Relaxed structures from a DFT study of the etch step *AlCl2 + *Cl → AlCl3(g) (the Al is an adatom, and takes Cl from the terrace) on Al(111) with 0.9 Cl per nm² on its terrace

They can include metastable forms and reference structures, such as a clean host or a free molecule. Learned potentials proposed many of the starting structures, and made any amorphous part.

A slab (Al65Cl3), relaxed in r2SCAN+rVV10 with the first 32 atoms held:
68
Lattice="11.281 0 0 -5.6405 9.7696 0 0 0 22.5" pbc="T T F"
Al 0 1.628 6
Al 2.82 1.628 6
Al 5.641 1.628 6
Al 8.461 1.628 6
Al -1.41 4.071 6
Al 1.41 4.071 6
Al 4.23 4.071 6
Al 7.051 4.071 6
Al -2.82 6.513 6
Al 0 6.513 6
Al 2.82 6.513 6
Al 5.641 6.513 6
Al -4.23 8.956 6
Al -1.41 8.956 6
Al 1.41 8.956 6
Al 4.23 8.956 6
Al 1.41 0.814 8.303
Al 4.23 0.814 8.303
Al 7.051 0.814 8.303
Al 9.871 0.814 8.303
Al 0 3.257 8.303
Al 2.82 3.257 8.303
Al 5.64 3.257 8.303
Al 8.461 3.257 8.303
Al -1.41 5.699 8.303
Al 1.41 5.699 8.303
Al 4.23 5.699 8.303
Al 7.051 5.699 8.303
Al -2.82 8.141 8.303
Al 0 8.141 8.303
Al 2.82 8.141 8.303
Al 5.641 8.141 8.303
Al 8.463 0.027 10.591
Al 4.229 2.447 10.567
Al 7.081 2.43 10.591
Al 9.845 2.416 10.586
Al 1.405 2.464 10.575
Al -2.812 4.895 10.576
Al 0.016 4.884 10.643
Al 2.802 4.88 10.577
Al 5.638 4.888 10.577
Al -4.218 7.321 10.583
Al -1.405 7.317 10.592
Al 1.416 7.332 10.574
Al 4.24 7.324 10.569
Al -5.629 9.757 10.559
Al -2.825 9.768 10.578
Al -0.003 9.766 10.557
Al 0.007 1.587 12.829
Al 5.628 1.629 12.845
Al -1.461 4.006 12.837
Al 4.25 8.941 12.849
Al 1.416 8.985 12.846
Al 2.816 1.628 12.864
Al 4.221 4.075 12.867
Al 7.035 4.077 12.863
Al -2.824 6.521 12.906
Al 2.845 6.524 12.861
Al 5.651 6.509 12.887
Al 0.041 6.603 12.916
Al -4.215 8.944 12.888
Al -1.416 8.97 12.889
Al 1.419 4.066 13.073
Al 8.449 1.602 13.252
Al -0.636 5.192 15.027
Cl 8.48 1.649 15.436
Cl 1.233 4.091 15.6
Cl -1.716 5.78 16.729

A slab (Al65Cl3), relaxed in r2SCAN+rVV10 with the first 32 atoms held:
68
Lattice="11.281 0 0 -5.6405 9.7696 0 0 0 22.5" pbc="T T F"
Al 0 1.628 6
Al 2.82 1.628 6
Al 5.641 1.628 6
Al 8.461 1.628 6
Al -1.41 4.071 6
Al 1.41 4.071 6
Al 4.23 4.071 6
Al 7.051 4.071 6
Al -2.82 6.513 6
Al 0 6.513 6
Al 2.82 6.513 6
Al 5.641 6.513 6
Al -4.23 8.956 6
Al -1.41 8.956 6
Al 1.41 8.956 6
Al 4.23 8.956 6
Al 1.41 0.814 8.303
Al 4.23 0.814 8.303
Al 7.051 0.814 8.303
Al 9.871 0.814 8.303
Al 0 3.257 8.303
Al 2.82 3.257 8.303
Al 5.64 3.257 8.303
Al 8.461 3.257 8.303
Al -1.41 5.699 8.303
Al 1.41 5.699 8.303
Al 4.23 5.699 8.303
Al 7.051 5.699 8.303
Al -2.82 8.141 8.303
Al 0 8.141 8.303
Al 2.82 8.141 8.303
Al 5.641 8.141 8.303
Al 7.056 2.449 10.546
Al 11.276 0.002 10.553
Al -1.404 2.449 10.571
Al 1.426 2.44 10.578
Al 4.218 2.422 10.575
Al -2.81 4.886 10.571
Al 0.004 4.886 10.58
Al 2.819 4.882 10.647
Al 5.626 4.896 10.602
Al -1.42 7.341 10.579
Al 1.395 7.33 10.593
Al 4.224 7.301 10.606
Al 7.026 7.312 10.563
Al -0.022 9.758 10.573
Al 2.81 9.764 10.572
Al 2.844 0.007 10.651
Al 5.725 1.643 12.781
Al -4.303 8.925 12.808
Al 0.011 1.624 12.878
Al 8.494 1.64 12.865
Al 4.255 3.969 12.902
Al -1.39 4.075 12.883
Al 1.411 4.057 12.928
Al 7.088 4.077 12.857
Al -2.834 6.515 12.867
Al -0.044 6.526 12.91
Al 2.744 6.568 12.923
Al 1.378 8.98 12.886
Al 4.2 8.967 12.864
Al 2.792 1.595 13.019
Al -1.43 8.938 13.018
Al 5.639 6.504 13.064
Cl 3.598 0.431 15.024
Al 3.648 5.337 15.055
Cl 5.517 6.433 15.619
Cl 2.623 4.713 16.786

A slab (Al65Cl3), relaxed in r2SCAN+rVV10 with the first 32 atoms held:
68
Lattice="11.281 0 0 -5.6405 9.7696 0 0 0 22.5" pbc="T T F"
Al 0 1.628 6
Al 2.82 1.628 6
Al 5.641 1.628 6
Al 8.461 1.628 6
Al -1.41 4.071 6
Al 1.41 4.071 6
Al 4.23 4.071 6
Al 7.051 4.071 6
Al -2.82 6.513 6
Al 0 6.513 6
Al 2.82 6.513 6
Al 5.641 6.513 6
Al -4.23 8.956 6
Al -1.41 8.956 6
Al 1.41 8.956 6
Al 4.23 8.956 6
Al 1.41 0.814 8.303
Al 4.23 0.814 8.303
Al 7.051 0.814 8.303
Al 9.871 0.814 8.303
Al 0 3.257 8.303
Al 2.82 3.257 8.303
Al 5.64 3.257 8.303
Al 8.461 3.257 8.303
Al -1.41 5.699 8.303
Al 1.41 5.699 8.303
Al 4.23 5.699 8.303
Al 7.051 5.699 8.303
Al -2.82 8.141 8.303
Al 0 8.141 8.303
Al 2.82 8.141 8.303
Al 5.641 8.141 8.303
Al 0.003 0.004 10.569
Al 5.638 0.026 10.592
Al -1.406 2.448 10.567
Al 4.257 2.414 10.594
Al 7.019 2.426 10.589
Al 1.416 2.451 10.573
Al -2.811 4.882 10.566
Al 0.008 4.887 10.575
Al 2.816 4.89 10.629
Al 5.632 4.904 10.581
Al -1.413 7.328 10.572
Al 1.403 7.331 10.578
Al 4.236 7.309 10.6
Al 7.029 7.316 10.579
Al -2.824 9.761 10.563
Al 2.82 9.763 10.557
Al 8.476 1.627 12.842
Al 4.248 4.006 12.838
Al 7.071 4.073 12.83
Al 1.4 8.978 12.849
Al 0.006 1.636 12.876
Al 2.802 1.597 12.861
Al -1.396 4.074 12.88
Al 1.406 4.073 12.916
Al -2.821 6.506 12.864
Al -0.028 6.516 12.888
Al 2.76 6.575 12.913
Al -1.429 8.945 12.857
Al -4.245 8.954 12.866
Al 4.234 8.97 12.86
Al 5.659 6.523 13.072
Al 5.65 1.603 13.241
Al 3.644 5.302 15.037
Cl 5.676 1.699 15.426
Cl 5.531 6.373 15.596
Cl 2.614 4.674 16.755

A slab (Al65Cl3), relaxed in r2SCAN+rVV10 with the first 32 atoms held:
68
Lattice="11.281 0 0 -5.6405 9.7696 0 0 0 22.5" pbc="T T F"
Al 0 1.628 6
Al 2.82 1.628 6
Al 5.641 1.628 6
Al 8.461 1.628 6
Al -1.41 4.071 6
Al 1.41 4.071 6
Al 4.23 4.071 6
Al 7.051 4.071 6
Al -2.82 6.513 6
Al 0 6.513 6
Al 2.82 6.513 6
Al 5.641 6.513 6
Al -4.23 8.956 6
Al -1.41 8.956 6
Al 1.41 8.956 6
Al 4.23 8.956 6
Al 1.41 0.814 8.303
Al 4.23 0.814 8.303
Al 7.051 0.814 8.303
Al 9.871 0.814 8.303
Al 0 3.257 8.303
Al 2.82 3.257 8.303
Al 5.64 3.257 8.303
Al 8.461 3.257 8.303
Al -1.41 5.699 8.303
Al 1.41 5.699 8.303
Al 4.23 5.699 8.303
Al 7.051 5.699 8.303
Al -2.82 8.141 8.303
Al 0 8.141 8.303
Al 2.82 8.141 8.303
Al 5.641 8.141 8.303
Al 0.002 0.005 10.57
Al 5.638 0.026 10.592
Al -1.407 2.448 10.566
Al 4.258 2.413 10.596
Al 7.02 2.426 10.588
Al 1.416 2.45 10.573
Al -2.812 4.883 10.565
Al 0.008 4.886 10.574
Al 2.815 4.89 10.629
Al 5.633 4.905 10.581
Al -1.413 7.328 10.572
Al 1.403 7.331 10.579
Al 4.236 7.31 10.6
Al 7.03 7.316 10.578
Al -2.824 9.759 10.563
Al 2.82 9.764 10.556
Al 8.475 1.628 12.843
Al 4.246 4.008 12.842
Al 7.069 4.076 12.829
Al 1.403 8.977 12.85
Al 0.004 1.636 12.876
Al 2.802 1.597 12.862
Al -1.397 4.074 12.881
Al 1.406 4.071 12.916
Al -2.821 6.508 12.864
Al -0.029 6.517 12.889
Al 2.759 6.575 12.916
Al -1.427 8.947 12.855
Al -4.243 8.955 12.869
Al 4.235 8.97 12.858
Al 5.66 6.525 13.071
Al 5.653 1.604 13.241
Al 3.646 5.304 15.04
Cl 5.622 1.674 15.427
Cl 5.537 6.377 15.592
Cl 2.619 4.688 16.764

A slab (Al65Cl3), relaxed in r2SCAN+rVV10 with the first 32 atoms held:
68
Lattice="11.281 0 0 -5.6405 9.7696 0 0 0 22.5" pbc="T T F"
Al 0 1.628 6
Al 2.82 1.628 6
Al 5.641 1.628 6
Al 8.461 1.628 6
Al -1.41 4.071 6
Al 1.41 4.071 6
Al 4.23 4.071 6
Al 7.051 4.071 6
Al -2.82 6.513 6
Al 0 6.513 6
Al 2.82 6.513 6
Al 5.641 6.513 6
Al -4.23 8.956 6
Al -1.41 8.956 6
Al 1.41 8.956 6
Al 4.23 8.956 6
Al 1.41 0.814 8.303
Al 4.23 0.814 8.303
Al 7.051 0.814 8.303
Al 9.871 0.814 8.303
Al 0 3.257 8.303
Al 2.82 3.257 8.303
Al 5.64 3.257 8.303
Al 8.461 3.257 8.303
Al -1.41 5.699 8.303
Al 1.41 5.699 8.303
Al 4.23 5.699 8.303
Al 7.051 5.699 8.303
Al -2.82 8.141 8.303
Al 0 8.141 8.303
Al 2.82 8.141 8.303
Al 5.641 8.141 8.303
Al 8.467 0.006 10.564
Al -1.397 2.449 10.575
Al 1.413 2.446 10.591
Al 7.059 2.444 10.563
Al 4.223 2.463 10.578
Al -2.822 4.891 10.581
Al 0.005 4.886 10.591
Al 2.829 4.89 10.648
Al 5.628 4.876 10.582
Al -4.231 7.327 10.578
Al -1.415 7.328 10.578
Al 1.424 7.311 10.578
Al 4.217 7.32 10.583
Al -5.636 9.765 10.581
Al -2.822 9.766 10.578
Al -0.008 9.765 10.566
Al 5.653 1.614 12.843
Al 1.404 8.974 12.844
Al -0.004 1.623 12.899
Al 2.816 1.6 12.86
Al 8.468 1.633 12.881
Al -1.416 4.07 12.899
Al 1.394 4.061 12.945
Al 7.068 4.064 12.865
Al -2.827 6.513 12.893
Al -0.027 6.524 12.859
Al 5.642 6.514 12.872
Al -4.235 8.95 12.893
Al -1.413 8.954 12.89
Al 4.233 8.974 12.866
Al 4.268 4.05 13.052
Al 2.821 6.556 13.055
Al 2.182 4.515 15.389
Cl 4.268 3.759 15.6
Cl 2.574 6.699 15.602
Cl 0.948 3.799 16.938

A slab (Al65Cl3), relaxed in r2SCAN+rVV10 with the first 32 atoms held:
68
Lattice="11.281 0 0 -5.6405 9.7696 0 0 0 22.5" pbc="T T F"
Al 0 1.628 6
Al 2.82 1.628 6
Al 5.641 1.628 6
Al 8.461 1.628 6
Al -1.41 4.071 6
Al 1.41 4.071 6
Al 4.23 4.071 6
Al 7.051 4.071 6
Al -2.82 6.513 6
Al 0 6.513 6
Al 2.82 6.513 6
Al 5.641 6.513 6
Al -4.23 8.956 6
Al -1.41 8.956 6
Al 1.41 8.956 6
Al 4.23 8.956 6
Al 1.41 0.814 8.303
Al 4.23 0.814 8.303
Al 7.051 0.814 8.303
Al 9.871 0.814 8.303
Al 0 3.257 8.303
Al 2.82 3.257 8.303
Al 5.64 3.257 8.303
Al 8.461 3.257 8.303
Al -1.41 5.699 8.303
Al 1.41 5.699 8.303
Al 4.23 5.699 8.303
Al 7.051 5.699 8.303
Al -2.82 8.141 8.303
Al 0 8.141 8.303
Al 2.82 8.141 8.303
Al 5.641 8.141 8.303
Al 2.819 0.017 10.588
Al 8.461 0 10.579
Al -1.412 2.446 10.581
Al 1.431 2.434 10.585
Al 4.209 2.432 10.612
Al 7.048 2.448 10.569
Al -2.816 4.887 10.584
Al -0.005 4.882 10.572
Al 2.821 4.886 10.586
Al 5.65 4.885 10.583
Al -4.224 7.328 10.585
Al -1.412 7.326 10.577
Al 1.409 7.33 10.573
Al 4.233 7.321 10.573
Al 0.004 9.767 10.573
Al 5.638 9.766 10.574
Al -0.003 1.627 12.869
Al 5.659 1.617 12.863
Al 8.465 1.629 12.89
Al -1.413 4.072 12.894
Al 1.39 4.083 12.86
Al 4.244 4.086 12.877
Al 7.071 4.073 12.892
Al -2.817 6.514 12.898
Al -0.004 6.521 12.884
Al 2.816 6.533 12.883
Al 5.646 6.522 12.899
Al -1.4 8.946 12.87
Al -4.236 8.953 12.876
Al 1.415 8.954 12.893
Al 4.229 8.954 12.89
Al 2.816 1.61 13.114
Al 3.81 3.713 15.428
Cl 2.858 1.669 15.569
Cl 2.38 5.098 16.205
Cl 5.656 3.639 16.475

A slab (Al65Cl3), relaxed in r2SCAN+rVV10 with the first 32 atoms held:
68
Lattice="11.281 0 0 -5.6405 9.7696 0 0 0 22.5" pbc="T T F"
Al 0 1.628 6
Al 2.82 1.628 6
Al 5.641 1.628 6
Al 8.461 1.628 6
Al -1.41 4.071 6
Al 1.41 4.071 6
Al 4.23 4.071 6
Al 7.051 4.071 6
Al -2.82 6.513 6
Al 0 6.513 6
Al 2.82 6.513 6
Al 5.641 6.513 6
Al -4.23 8.956 6
Al -1.41 8.956 6
Al 1.41 8.956 6
Al 4.23 8.956 6
Al 1.41 0.814 8.303
Al 4.23 0.814 8.303
Al 7.051 0.814 8.303
Al 9.871 0.814 8.303
Al 0 3.257 8.303
Al 2.82 3.257 8.303
Al 5.64 3.257 8.303
Al 8.461 3.257 8.303
Al -1.41 5.699 8.303
Al 1.41 5.699 8.303
Al 4.23 5.699 8.303
Al 7.051 5.699 8.303
Al -2.82 8.141 8.303
Al 0 8.141 8.303
Al 2.82 8.141 8.303
Al 5.641 8.141 8.303
Al 0.001 0.004 10.573
Al 2.823 -0.001 10.578
Al 5.634 0.002 10.586
Al -1.411 2.442 10.58
Al 1.407 2.439 10.574
Al 7.053 2.439 10.576
Al 4.232 2.459 10.589
Al -2.819 4.888 10.58
Al 0.003 4.89 10.568
Al 2.842 4.873 10.611
Al 5.62 4.877 10.584
Al -4.225 7.325 10.57
Al -1.414 7.329 10.583
Al 1.401 7.328 10.582
Al 4.23 7.33 10.584
Al 2.818 9.764 10.574
Al -0.006 1.625 12.896
Al 2.812 1.618 12.871
Al 5.648 1.625 12.879
Al 8.464 1.626 12.894
Al -1.415 4.072 12.89
Al 1.391 4.056 12.864
Al 7.054 4.069 12.871
Al -2.816 6.515 12.893
Al -0.018 6.514 12.89
Al 2.809 6.525 12.872
Al 5.662 6.524 12.858
Al -4.225 8.963 12.883
Al -1.412 8.955 12.898
Al 1.408 8.963 12.899
Al 4.236 8.973 12.884
Al 4.236 4.052 13.116
Al 3.255 6.159 15.421
Cl 4.194 4.109 15.573
Cl 4.696 7.541 16.181
Cl 1.413 6.103 16.478
